Relaxed structures from a DFT study of one Ne atom in amorphous SiO2 of low density

They can include metastable forms, forms that only their symmetry keeps from distorting, and reference structures, such as a clean host or a free molecule. Many lattices were held, and may come from another functional. Learned potentials proposed many of the starting structures, and made any amorphous part.

A cell of the film with one added Ne (1 Ne, 72 O and 36 Si atoms), relaxed in r2SCAN+rVV10:
109
Lattice="12.6219 -0.3229 -0.1743 -0.3247 11.9577 0.0603 -0.176 0.0617 12.094" pbc="T T T"
O 9.453 7.742 -0.034
Ne 11.808 0.733 0.099
Si 10.416 6.422 0.136
O 2.921 3.036 0.389
Si 9.004 9.167 0.628
O 9.643 5.125 0.719
O 4.265 0.287 0.756
O 8.84 0.6 1.01
O 4.859 4.709 1.002
Si 8.228 4.499 1.131
O 11.659 6.856 1.057
O 0.019 10.079 1.222
Si 1.391 10.921 1.163
Si 5.993 9.125 1.314
O 7.601 9.025 1.428
Si 3.583 3.879 1.592
O 10.07 9.611 1.742
O 8.411 3.051 1.839
O 2.71 10.188 1.82
O 1.464 0.291 2.034
O 5.295 7.861 2.044
O 5.402 10.457 2.048
O 7.614 5.619 2.127
Si 3.973 11.213 2.089
O 2.515 4.93 2.151
Si 8.945 1.582 2.296
Si 11.559 9.706 2.284
Si 12.321 7.007 2.512
O 1.31 7.186 2.614
O 10.47 1.717 2.835
O 4.037 2.867 2.769
O 11.94 8.424 3.166
O 11.71 10.988 3.24
Si 2.261 6.051 3.274
O 4.066 -0.028 3.451
Si 0.767 0.227 3.507
O 8.109 0.957 3.54
O 11.69 5.913 3.497
O 6.137 4.118 3.565
Si 7.111 5.379 3.629
Si 5.037 7.511 3.613
O 3.663 6.675 3.774
O 0.299 1.674 3.995
Si 5.055 3.051 4.009
Si 11.46 1.982 4.087
O 6.296 6.655 4.178
O 11.762 3.536 4.276
O 5.78 1.666 4.378
O 8.391 4.985 4.536
O 1.419 5.357 4.484
O 4.98 8.864 4.469
O 1.447 11.495 4.635
Si 7.044 0.726 4.73
Si -0.193 5.28 4.726
O 6.273 11.135 4.911
Si 2.995 11.846 4.964
O 4.279 3.563 5.334
O 10.817 1.447 5.495
Si 5.237 10.045 5.529
O 3.289 1.231 5.799
O 3.791 10.729 5.819
Si 8.427 4.578 6.093
O 12.121 5.422 6.059
O 7.539 1.199 6.215
Si 3.923 2.525 6.533
O 9.668 3.623 6.452
O 7.087 3.756 6.487
Si 10.643 2.37 6.818
O 8.456 5.975 6.893
O 5.819 9.441 6.893
Si 6.87 2.317 7.211
O 12.069 3.036 7.229
O 5.269 2.108 7.362
O 2.869 3.237 7.511
Si 12.295 4.634 7.456
O 10.056 1.583 8.105
O 1.172 5.194 8.155
Si 7.784 6.429 8.284
O 7.514 8.026 8.327
Si 6.117 8.86 8.356
Si 2.537 4.446 8.533
O 11.177 5.188 8.459
O 6.353 5.686 8.474
O 3.731 5.528 8.564
O 7.607 2.283 8.656
O 4.942 7.849 8.862
Si 5.013 6.261 9.188
Si 9.09 2.1 9.317
O 8.782 5.952 9.444
O 6.22 10.086 9.397
Si 10.127 5.083 9.667
O 9.676 3.521 9.886
O 2.345 3.822 10.008
O 9.028 1 10.504
O 3.196 1.394 10.528
O 4.065 11.064 10.578
O 5.176 6.007 10.788
Si 5.578 10.545 10.801
O 4.831 3.417 10.873
O 10.859 5.872 10.871
Si 3.276 2.931 10.964
Si 3.412 0.054 11.38
O 6.5 11.738 11.42
Si 8.414 0.009 11.636
Si 5.47 4.682 11.679
O 8.742 10.462 11.652
O 1.624 11.354 11.736
O 5.488 9.28 11.824
O 7.047 4.441 11.95

A cell of the film with one added Ne (1 Ne, 72 O and 36 Si atoms), relaxed in r2SCAN+rVV10:
109
Lattice="12.6219 -0.3229 -0.1743 -0.3247 11.9577 0.0603 -0.176 0.0617 12.094" pbc="T T T"
O 9.455 7.751 -0.008
Si 10.421 6.433 0.163
O 2.933 3.043 0.411
O 9.652 5.135 0.748
Si 9.007 9.175 0.656
O 4.272 0.299 0.777
O 8.848 0.609 1.035
O 4.867 4.718 1.026
O 11.664 6.869 1.082
Si 8.235 4.51 1.156
O 0.016 10.101 1.238
Si 1.39 10.942 1.181
Si 5.996 9.133 1.339
O 7.604 9.036 1.456
Si 3.593 3.886 1.614
O 10.073 9.615 1.772
O 2.706 10.207 1.843
O 8.414 3.061 1.863
O 1.458 0.313 2.05
O 5.298 7.869 2.068
O 5.401 10.464 2.07
Si 3.974 11.226 2.111
O 2.522 4.934 2.175
O 7.62 5.63 2.152
Si 8.95 1.592 2.322
Si 11.564 9.72 2.306
Si 12.33 7.02 2.535
O 1.318 7.191 2.634
O 4.047 2.875 2.792
O 10.474 1.728 2.861
O 11.959 8.441 3.186
Si 2.267 6.056 3.297
O 11.713 11.003 3.263
O 4.072 -0.013 3.472
Si 0.769 0.244 3.526
O 11.696 5.932 3.525
O 8.114 0.967 3.566
O 6.143 4.128 3.59
Si 5.041 7.519 3.637
Si 7.117 5.389 3.654
O 3.668 6.68 3.798
O 0.303 1.689 4.021
Si 5.061 3.061 4.034
Si 11.463 1.996 4.112
O 6.302 6.666 4.202
O 11.76 3.552 4.299
O 5.785 1.676 4.405
O 1.423 5.364 4.506
O 4.982 8.872 4.493
O 8.397 4.994 4.56
O 1.452 11.51 4.651
Si 7.048 0.735 4.755
Si -0.189 5.294 4.751
O 6.276 11.143 4.931
Si 2.999 11.86 4.984
O 4.285 3.575 5.358
O 10.822 1.459 5.521
Si 5.239 10.055 5.55
O 3.292 1.243 5.821
O 3.793 10.741 5.838
Si 8.432 4.587 6.118
O 12.129 5.435 6.085
O 7.543 1.204 6.242
O 9.675 3.636 6.476
O 7.094 3.762 6.512
Si 3.927 2.537 6.556
Si 10.65 2.383 6.844
O 8.459 5.984 6.917
O 5.821 9.454 6.917
Si 6.874 2.324 7.237
O 12.076 3.049 7.254
O 5.272 2.119 7.386
O 2.873 3.251 7.533
Si 12.3 4.647 7.482
O 10.064 1.599 8.133
O 1.175 5.206 8.185
Si 7.786 6.439 8.307
O 7.515 8.035 8.347
Si 6.119 8.871 8.378
Ne 9.028 10.684 8.44
O 11.179 5.199 8.484
O 6.355 5.695 8.496
Si 2.541 4.457 8.558
O 3.734 5.541 8.59
O 7.611 2.288 8.682
O 4.945 7.86 8.885
Si 5.017 6.272 9.212
Si 9.094 2.111 9.344
O 6.223 10.095 9.421
O 8.783 5.962 9.469
Si 10.129 5.095 9.692
O 9.677 3.534 9.913
O 2.353 3.83 10.032
O 9.037 1.011 10.532
O 3.211 1.404 10.546
O 4.07 11.07 10.604
O 5.183 6.02 10.812
Si 5.585 10.553 10.826
O 4.842 3.43 10.893
O 10.86 5.885 10.896
Si 3.287 2.941 10.985
Si 3.42 0.066 11.401
O 6.507 11.747 11.444
Si 8.421 0.018 11.662
Si 5.479 4.694 11.702
O 8.748 10.471 11.68
O 5.496 9.287 11.848
O 1.628 11.372 11.755
O 7.056 4.454 11.974

A cell of the film with one added Ne (1 Ne, 72 O and 36 Si atoms), relaxed in r2SCAN+rVV10:
109
Lattice="12.6219 -0.3229 -0.1743 -0.3247 11.9577 0.0603 -0.176 0.0617 12.094" pbc="T T T"
O 9.452 7.748 -0.018
Si 10.416 6.429 0.152
O 2.925 3.043 0.402
Si 9.003 9.172 0.645
O 9.645 5.132 0.736
O 4.267 0.297 0.766
O 8.847 0.607 1.023
O 4.864 4.715 1.016
Si 8.229 4.507 1.145
O 11.66 6.865 1.072
Ne 12.398 3.667 1.226
O 0.012 10.098 1.228
Si 1.385 10.939 1.17
Si 5.991 9.13 1.327
O 7.598 9.033 1.444
Si 3.589 3.884 1.605
O 10.069 9.613 1.762
O 2.701 10.205 1.832
O 8.411 3.058 1.852
O 1.454 0.312 2.037
O 7.615 5.627 2.142
O 5.293 7.866 2.058
O 5.396 10.462 2.059
Si 3.969 11.223 2.1
O 2.524 4.935 2.167
Si 8.947 1.589 2.31
Si 11.56 9.717 2.295
Si 12.325 7.017 2.525
O 1.313 7.188 2.624
O 10.47 1.725 2.849
O 4.042 2.871 2.781
O 11.954 8.438 3.175
Si 2.263 6.055 3.289
O 11.709 11.001 3.251
O 4.068 -0.016 3.461
Si 0.764 0.244 3.514
O 11.689 5.929 3.514
O 8.109 0.963 3.553
O 6.138 4.126 3.579
Si 7.113 5.386 3.643
Si 5.037 7.517 3.627
O 3.662 6.682 3.792
O 0.299 1.69 4.007
Si 5.057 3.058 4.023
Si 11.458 1.995 4.101
O 6.297 6.663 4.191
O 11.753 3.55 4.291
O 5.782 1.674 4.393
O 1.417 5.363 4.497
O 4.98 8.871 4.482
O 8.392 4.991 4.55
O 1.447 11.51 4.638
Si 7.045 0.733 4.744
Si -0.196 5.292 4.74
O 6.272 11.142 4.923
Si 2.994 11.857 4.973
O 4.28 3.571 5.347
O 10.817 1.457 5.509
Si 5.235 10.053 5.54
O 3.288 1.24 5.811
O 3.789 10.738 5.826
Si 8.428 4.585 6.108
O 12.122 5.432 6.075
O 7.54 1.205 6.229
Si 3.924 2.533 6.545
O 9.669 3.632 6.468
O 7.089 3.762 6.503
Si 10.645 2.378 6.833
O 8.456 5.983 6.906
O 5.816 9.451 6.907
Si 6.871 2.322 7.225
O 12.07 3.045 7.242
O 5.27 2.114 7.374
O 2.872 3.247 7.525
Si 12.297 4.643 7.47
O 10.059 1.592 8.12
O 1.173 5.203 8.169
Si 7.784 6.438 8.297
O 7.514 8.035 8.338
Si 6.117 8.869 8.368
Si 2.539 4.455 8.547
O 11.179 5.195 8.475
O 6.353 5.695 8.489
O 3.732 5.537 8.58
O 7.607 2.285 8.67
O 4.943 7.858 8.876
Si 5.014 6.27 9.202
Si 9.091 2.106 9.332
O 6.223 10.094 9.41
O 8.783 5.962 9.458
Si 10.127 5.091 9.681
O 9.673 3.53 9.9
O 2.346 3.83 10.022
O 9.033 1.006 10.519
O 3.203 1.404 10.536
O 4.068 11.071 10.591
O 5.178 6.018 10.803
Si 5.581 10.552 10.814
O 4.833 3.428 10.883
O 10.859 5.878 10.887
Si 3.279 2.941 10.976
Si 3.415 0.064 11.39
O 6.503 11.745 11.434
Si 8.418 0.015 11.651
Si 5.473 4.691 11.691
O 8.744 10.467 11.669
O 1.625 11.368 11.743
O 5.49 9.286 11.836
O 7.05 4.45 11.962

A cell of the film with one added Ne (1 Ne, 72 O and 36 Si atoms), relaxed in r2SCAN+rVV10:
109
Lattice="12.6219 -0.3229 -0.1743 -0.3247 11.9577 0.0603 -0.176 0.0617 12.094" pbc="T T T"
O 9.454 7.753 -0.008
Si 10.419 6.435 0.162
O 2.925 3.049 0.41
O 9.647 5.137 0.746
Si 9.006 9.178 0.653
O 4.269 0.303 0.777
O 8.848 0.613 1.032
O 4.86 4.724 1.025
O 11.663 6.87 1.082
Si 8.23 4.513 1.155
O 0.017 10.098 1.241
Si 1.391 10.94 1.182
Si 5.994 9.138 1.336
O 7.602 9.04 1.452
Si 3.585 3.892 1.613
O 10.072 9.621 1.768
O 2.708 10.207 1.843
O 8.409 3.063 1.861
O 1.455 0.312 2.047
O 5.296 7.874 2.065
O 5.401 10.469 2.069
Si 3.973 11.229 2.111
O 2.513 4.94 2.172
O 7.618 5.634 2.152
Si 8.947 1.595 2.319
Si 11.561 9.721 2.305
Si 12.328 7.023 2.536
O 1.316 7.199 2.637
O 4.04 2.882 2.791
O 10.471 1.734 2.86
O 11.95 8.442 3.188
Si 2.265 6.061 3.296
O 11.71 11.005 3.26
O 4.069 -0.012 3.472
Si 0.766 0.246 3.524
O 11.696 5.932 3.524
O 8.111 0.967 3.562
O 6.137 4.136 3.589
Si 5.04 7.522 3.634
Si 7.115 5.394 3.653
O 3.67 6.68 3.793
O 0.3 1.69 4.019
Si 5.057 3.066 4.032
Si 11.461 1.999 4.111
O 6.302 6.673 4.2
O 11.763 3.553 4.301
O 5.783 1.681 4.398
O 1.424 5.37 4.508
O 4.976 8.875 4.49
O 8.394 4.996 4.56
O 1.448 11.512 4.651
Si 7.044 0.739 4.751
Si -0.188 5.296 4.75
O 6.27 11.148 4.931
Si 2.994 11.86 4.984
O 4.281 3.576 5.357
O 10.818 1.463 5.519
Si 5.234 10.058 5.548
O 3.289 1.243 5.821
O 3.788 10.74 5.838
Si 8.429 4.59 6.118
O 12.127 5.439 6.083
O 7.54 1.211 6.237
O 9.671 3.638 6.478
O 7.09 3.767 6.513
Ne 2.502 7.671 6.484
Si 3.924 2.538 6.555
Si 10.647 2.385 6.843
O 8.457 5.989 6.915
O 5.814 9.453 6.914
Si 6.871 2.327 7.235
O 12.072 3.052 7.255
O 5.27 2.12 7.384
O 2.871 3.251 7.533
Si 12.299 4.65 7.48
O 10.06 1.598 8.13
O 1.176 5.209 8.179
Si 7.786 6.445 8.306
O 7.515 8.041 8.347
Si 6.117 8.875 8.376
O 11.181 5.202 8.484
O 6.356 5.701 8.498
Si 2.541 4.46 8.556
O 3.735 5.542 8.584
O 7.608 2.29 8.679
O 4.943 7.864 8.883
Si 5.015 6.276 9.21
Si 9.092 2.113 9.341
O 6.222 10.101 9.417
O 8.786 5.971 9.466
Si 10.128 5.099 9.69
O 9.674 3.537 9.908
O 2.35 3.835 10.03
O 9.035 1.013 10.529
O 3.202 1.408 10.548
O 4.07 11.078 10.601
O 5.176 6.022 10.81
Si 5.583 10.558 10.822
O 4.836 3.432 10.895
O 10.86 5.885 10.896
Si 3.281 2.945 10.986
Si 3.417 0.069 11.401
O 6.506 11.751 11.442
Si 8.42 0.021 11.659
Si 5.472 4.698 11.702
O 8.746 10.473 11.676
O 5.494 9.292 11.844
O 1.626 11.372 11.755
O 7.05 4.458 11.974

A cell of the film with one added Ne (1 Ne, 72 O and 36 Si atoms), relaxed in r2SCAN+rVV10:
109
Lattice="12.6219 -0.3229 -0.1743 -0.3247 11.9577 0.0603 -0.176 0.0617 12.094" pbc="T T T"
O 9.45 7.744 -0.008
Si 10.418 6.427 0.159
O 2.928 3.04 0.409
O 9.649 5.129 0.746
Si 9.003 9.169 0.654
O 4.269 0.293 0.774
O 8.847 0.605 1.031
O 4.864 4.713 1.023
O 11.662 6.864 1.077
Si 8.232 4.505 1.153
O 0.016 10.09 1.237
Si 1.389 10.933 1.179
Si 5.993 9.13 1.337
O 7.6 9.029 1.457
Si 3.589 3.882 1.612
O 10.071 9.612 1.766
O 2.706 10.2 1.84
O 8.411 3.055 1.861
O 1.457 0.305 2.047
O 7.617 5.625 2.149
O 5.293 7.866 2.065
O 5.4 10.461 2.069
Si 3.972 11.221 2.109
O 2.52 4.932 2.172
Si 8.948 1.587 2.318
Si 11.562 9.712 2.303
Si 12.327 7.014 2.531
O 1.315 7.188 2.632
O 4.042 2.871 2.79
O 10.472 1.724 2.857
O 11.95 8.433 3.184
Si 2.265 6.053 3.295
O 11.711 10.996 3.259
O 4.069 -0.018 3.47
Si 0.767 0.237 3.523
O 11.694 5.922 3.519
O 8.112 0.96 3.561
O 6.138 4.125 3.587
Si 5.039 7.515 3.634
Si 7.114 5.385 3.651
O 3.666 6.677 3.796
O 0.301 1.682 4.017
Si 5.058 3.056 4.031
Si 11.462 1.99 4.109
O 6.3 6.662 4.199
O 11.761 3.544 4.296
O 5.784 1.672 4.399
O 1.421 5.362 4.505
O 4.981 8.868 4.49
O 8.393 4.988 4.558
O 1.45 11.503 4.648
Si -0.191 5.288 4.747
Si 7.046 0.73 4.751
O 6.274 11.139 4.931
Si 2.996 11.854 4.982
O 4.282 3.568 5.356
O 10.819 1.453 5.516
Si 5.237 10.051 5.549
O 3.29 1.237 5.82
O 3.791 10.735 5.835
Si 8.429 4.581 6.115
O 12.124 5.428 6.081
O 7.542 1.202 6.236
O 9.67 3.628 6.476
O 7.091 3.759 6.512
Si 3.926 2.53 6.554
Si 10.646 2.375 6.84
O 8.457 5.98 6.913
O 5.818 9.449 6.915
Si 6.872 2.319 7.234
O 12.071 3.041 7.251
O 5.271 2.111 7.383
O 2.873 3.244 7.533
Si 12.297 4.639 7.478
O 10.061 1.587 8.128
O 1.173 5.199 8.178
Si 7.784 6.435 8.303
O 7.516 8.032 8.345
Si 6.119 8.868 8.377
O 11.178 5.193 8.481
O 6.353 5.693 8.492
Si 2.54 4.453 8.556
O 3.732 5.537 8.588
O 7.61 2.281 8.679
O 4.945 7.857 8.886
Si 5.015 6.269 9.21
Si 9.094 2.102 9.339
O 6.226 10.092 9.419
O 8.782 5.957 9.464
Si 10.127 5.088 9.687
O 9.676 3.526 9.906
O 2.35 3.827 10.03
Ne 11.393 10.613 10.253
O 9.038 1.001 10.527
O 3.204 1.4 10.545
O 4.069 11.068 10.599
O 5.181 6.014 10.81
Si 5.584 10.551 10.822
O 4.837 3.424 10.892
O 10.857 5.878 10.893
Si 3.282 2.937 10.984
Si 3.417 0.06 11.398
O 6.503 11.747 11.44
Si 8.418 0.013 11.659
Si 5.476 4.688 11.7
O 8.737 10.463 11.678
O 5.495 9.286 11.845
O 1.627 11.361 11.752
O 7.053 4.448 11.971

A cell of the film with one added Ne (1 Ne, 72 O and 36 Si atoms), relaxed in r2SCAN+rVV10:
109
Lattice="12.6219 -0.3229 -0.1743 -0.3247 11.9577 0.0603 -0.176 0.0617 12.094" pbc="T T T"
O 9.453 7.758 -0.013
Si 10.418 6.439 0.156
O 2.924 3.053 0.41
Si 9.004 9.182 0.649
O 9.646 5.14 0.737
O 4.267 0.304 0.774
O 8.846 0.616 1.03
O 4.862 4.726 1.023
O 11.661 6.872 1.077
Si 8.231 4.516 1.151
O 0.023 10.09 1.248
Si 1.392 10.937 1.184
Si 5.996 9.142 1.336
O 7.603 9.038 1.454
Si 3.586 3.897 1.613
O 10.074 9.631 1.758
O 2.712 10.209 1.844
O 8.415 3.068 1.86
O 1.457 0.31 2.049
O 7.619 5.637 2.148
O 5.294 7.879 2.064
O 5.405 10.475 2.068
Si 3.976 11.232 2.109
O 2.518 4.948 2.171
Si 8.949 1.599 2.317
Si 11.56 9.72 2.306
Si 12.321 7.022 2.533
O 1.31 7.203 2.637
O 4.04 2.886 2.791
O 10.474 1.731 2.857
O 11.935 8.437 3.189
Si 2.263 6.068 3.295
O 11.713 11.002 3.264
O 4.071 -0.006 3.47
Si 0.768 0.243 3.525
O 11.691 5.926 3.516
O 8.112 0.975 3.561
O 6.141 4.136 3.585
Si 7.114 5.397 3.649
Si 5.038 7.529 3.633
O 3.664 6.693 3.795
O 0.301 1.688 4.021
Si 5.059 3.07 4.03
Si 11.462 1.997 4.11
O 6.298 6.673 4.197
O 11.764 3.551 4.299
O 5.783 1.685 4.399
O 1.421 5.373 4.505
O 4.983 8.882 4.489
O 8.393 5.003 4.557
Si -0.191 5.296 4.747
O 1.453 11.512 4.651
Si 7.047 0.744 4.751
O 6.277 11.152 4.931
Si 2.999 11.865 4.982
O 4.284 3.582 5.355
O 10.817 1.463 5.518
Si 5.24 10.063 5.548
O 3.291 1.25 5.818
O 3.795 10.749 5.837
Si 8.43 4.596 6.114
O 12.125 5.439 6.08
O 7.542 1.217 6.236
O 9.671 3.642 6.472
O 7.091 3.773 6.51
Si 3.926 2.544 6.553
Si 10.645 2.388 6.839
O 8.459 5.993 6.915
O 5.821 9.459 6.914
Si 6.873 2.334 7.233
O 12.07 3.054 7.252
O 5.272 2.125 7.382
O 2.873 3.257 7.531
Si 12.298 4.652 7.477
O 10.06 1.601 8.128
O 1.174 5.212 8.178
Si 7.786 6.448 8.305
O 7.517 8.045 8.348
Si 6.12 8.879 8.377
O 11.178 5.206 8.479
O 6.354 5.705 8.494
Si 2.54 4.464 8.555
O 3.732 5.548 8.586
O 7.61 2.297 8.678
O 4.945 7.868 8.884
Si 5.015 6.28 9.209
Si 9.093 2.117 9.34
O 6.224 10.106 9.418
O 8.783 5.97 9.466
Si 10.129 5.101 9.687
O 9.678 3.539 9.907
O 2.348 3.837 10.029
Ne 11.398 9.363 10.28
O 9.035 1.016 10.526
O 3.199 1.409 10.548
O 4.067 11.08 10.598
O 5.179 6.024 10.809
Si 5.582 10.565 10.821
O 4.834 3.432 10.894
O 10.862 5.892 10.89
Si 3.278 2.947 10.985
Si 3.413 0.069 11.399
O 6.501 11.762 11.438
Si 8.416 0.026 11.657
Si 5.472 4.698 11.699
O 8.735 10.476 11.673
O 5.496 9.3 11.845
O 1.625 11.367 11.755
O 7.049 4.457 11.971

A cell of the film with one added Ne (1 Ne, 72 O and 36 Si atoms), relaxed in r2SCAN+rVV10:
109
Lattice="12.0063 -0.0987 -0.417 -0.0958 12.1549 0.129 -0.4126 0.1279 12.502" pbc="T T T"
O 10.191 1.2 -0.216
O 7.914 2.517 -0.081
Si 7.581 4.076 -0.041
O 1.866 4.35 0.013
Si 10.811 10.119 0.101
O 11.82 11.394 0.122
O 1.63 7.013 0.289
O 11.698 8.779 0.276
O 7.885 12.048 0.283
O 8.916 4.934 0.351
O 0.763 1.864 0.495
Si 0.583 3.474 0.501
Si 1.279 8.535 0.709
O 7.233 9.529 0.696
Si 7.128 7.918 0.767
O 6.46 4.315 1.105
O 9.687 10.314 1.25
Si 8.118 10.766 1.257
O 8.517 7.338 1.391
Si 9.117 5.861 1.678
O 5.874 7.522 1.717
O 0.197 3.987 1.966
O 10.668 5.972 2.086
O 1.809 8.691 2.229
Si 6.733 4.468 2.692
O 8.222 5.147 2.845
O 7.692 11.122 2.789
Si -0.019 5.233 2.955
O 1.251 6.226 3.023
Si 5.299 7.024 3.153
O 3.716 7.223 3.241
O 5.596 5.433 3.302
Si 2.147 7.547 3.331
O 6.737 3 3.359
O 8.562 1.086 4.008
O 11.751 4.456 3.975
Si 8.334 11.609 4.206
O 6.036 7.857 4.351
O 9.695 10.733 4.398
Si 7.535 2.244 4.543
O 8.66 8.247 4.49
O 11.307 8.584 4.676
O 1.805 8.079 4.819
Si 9.866 9.233 5.006
Si 7.36 7.577 5.237
O 8.333 3.38 5.348
Si 11.406 5.01 5.441
O 7.397 5.962 5.386
O 6.457 1.534 5.519
O 9.874 5.468 5.518
O 7.447 11.33 5.559
Si 0.555 7.968 5.841
Si 8.445 4.866 5.936
O 0.296 6.407 6.17
Si 6.516 0.114 6.293
O 4.988 11.526 6.3
O 11.621 3.807 6.47
O 9.773 9.32 6.624
O 7.402 8.198 6.753
O 3.268 9.59 7.108
O 2.56 12.146 7.196
O 0.885 8.653 7.272
Si 3.802 11.097 7.289
O 8.232 4.737 7.54
Si 8.818 8.419 7.558
O 6.925 0.435 7.845
O 1.356 2.218 7.846
O 9.517 6.98 7.843
O 10.797 1.679 7.888
Si -0.075 2.937 8.107
Si 2.231 8.858 8.133
Si 1.854 0.738 8.263
Si 8.753 5.793 8.645
O 2.862 7.454 8.652
Si 11.127 0.373 8.812
O 4.415 11.131 8.787
O 0.428 12.032 8.78
O 9.811 11.48 8.915
O 8.671 9.1 8.986
Si 6.958 0.343 9.476
O 2.903 0.892 9.504
O -0.016 3.794 9.466
O 7.599 6.518 9.491
O 1.971 9.748 9.49
O 9.724 5.001 9.63
O 5.051 6.532 9.797
Si 8.887 10.459 9.785
O 7.38 11.011 9.982
Si 4.04 12.079 10.046
Si 11.183 4.595 10.11
Si 3.589 7.111 10.065
O 5.528 0.696 10.187
O 11.442 0.856 10.319
O 8.025 1.29 10.272
Si 6.437 6.322 10.581
O 0.101 5.996 10.795
O 2.752 6.018 10.897
O 3.667 8.461 10.974
Si 2.682 9.749 10.976
O 6.557 4.785 11.09
O 9.61 10.182 11.19
O 3.534 11.104 11.232
O 10.996 3.808 11.51
Ne 3.999 3.051 11.555
Si 1.406 5.92 11.76
O 6.534 7.386 11.799
Si 11.285 0.864 11.921
Si 8.215 1.311 11.903
O 1.596 9.649 12.159

A cell of the film with one added Ne (1 Ne, 72 O and 36 Si atoms), relaxed in r2SCAN+rVV10:
109
Lattice="12.0063 -0.0987 -0.417 -0.0958 12.1549 0.129 -0.4126 0.1279 12.502" pbc="T T T"
O 10.191 1.204 -0.226
O 7.915 2.52 -0.078
Si 7.577 4.079 -0.038
O 1.879 4.344 0.021
Si 10.811 10.12 0.099
O 11.82 11.395 0.117
O 1.627 7.007 0.293
O 11.697 8.779 0.273
O 7.887 12.05 0.282
O 8.911 4.941 0.352
O 0.76 1.864 0.494
Si 0.588 3.475 0.5
Si 1.278 8.53 0.712
O 7.234 9.532 0.7
Si 7.124 7.922 0.775
O 6.456 4.314 1.11
O 9.689 10.317 1.25
Si 8.12 10.77 1.258
O 8.509 7.338 1.406
Si 9.113 5.861 1.683
O 5.865 7.53 1.72
O 0.194 3.99 1.963
O 10.665 5.974 2.088
O 1.803 8.688 2.233
Si 6.729 4.468 2.695
O 8.222 5.139 2.849
O 7.695 11.13 2.79
Si -0.023 5.232 2.956
O 1.248 6.223 3.03
Si 5.296 7.029 3.157
O 3.712 7.223 3.249
O 5.597 5.438 3.304
Si 2.143 7.546 3.337
O 6.726 3 3.365
O 8.556 1.092 4.015
O 11.744 4.452 3.974
Si 8.332 11.615 4.208
O 6.035 7.863 4.352
O 9.695 10.741 4.4
O 8.661 8.254 4.495
Si 7.521 2.244 4.55
O 11.306 8.593 4.687
O 1.8 8.081 4.823
Si 9.864 9.242 5.012
Si 7.358 7.584 5.239
O 8.31 3.38 5.363
Si 11.404 5.006 5.442
O 7.397 5.968 5.386
O 6.441 1.525 5.518
O 9.871 5.455 5.526
O 7.445 11.329 5.559
Si 0.552 7.968 5.847
Si 8.435 4.868 5.944
O 0.288 6.406 6.166
Si 6.509 0.106 6.294
O 4.987 11.507 6.304
O 11.633 3.806 6.471
O 9.766 9.335 6.629
O 7.396 8.205 6.755
O 3.277 9.565 7.122
O 2.556 12.116 7.195
O 0.886 8.643 7.282
Si 3.804 11.075 7.295
O 8.222 4.749 7.548
Si 8.812 8.429 7.558
O 6.92 0.432 7.845
O 1.36 2.196 7.828
O 9.516 6.992 7.838
O 10.799 1.678 7.885
Si -0.063 2.928 8.101
Si 2.231 8.842 8.145
Si 1.847 0.716 8.255
Si 8.766 5.801 8.647
O 2.854 7.438 8.672
Si 11.122 0.371 8.809
O 4.418 11.122 8.792
O 0.416 12.019 8.772
O 9.8 11.487 8.918
O 8.66 9.106 8.988
Si 6.95 0.347 9.476
O 2.891 0.874 9.499
Ne 4.052 3.61 9.476
O 0.014 3.777 9.464
O 7.627 6.517 9.518
O 1.973 9.741 9.497
O 9.762 5.004 9.603
O 5.07 6.548 9.788
Si 8.879 10.463 9.788
O 7.372 11.017 9.989
Si 4.035 12.074 10.046
Si 11.214 4.592 10.097
Si 3.604 7.11 10.076
O 5.517 0.703 10.182
O 11.447 0.855 10.314
O 8.015 1.298 10.27
Si 6.447 6.325 10.587
O 0.141 5.987 10.778
O 2.789 6.016 10.929
O 3.679 8.465 10.978
Si 2.686 9.746 10.982
O 6.548 4.786 11.095
O 9.606 10.182 11.19
O 3.535 11.104 11.238
O 11.01 3.817 11.501
Si 1.428 5.914 11.768
O 6.532 7.387 11.808
Si 11.285 0.865 11.915
Si 8.213 1.315 11.9
O 1.602 9.643 12.165
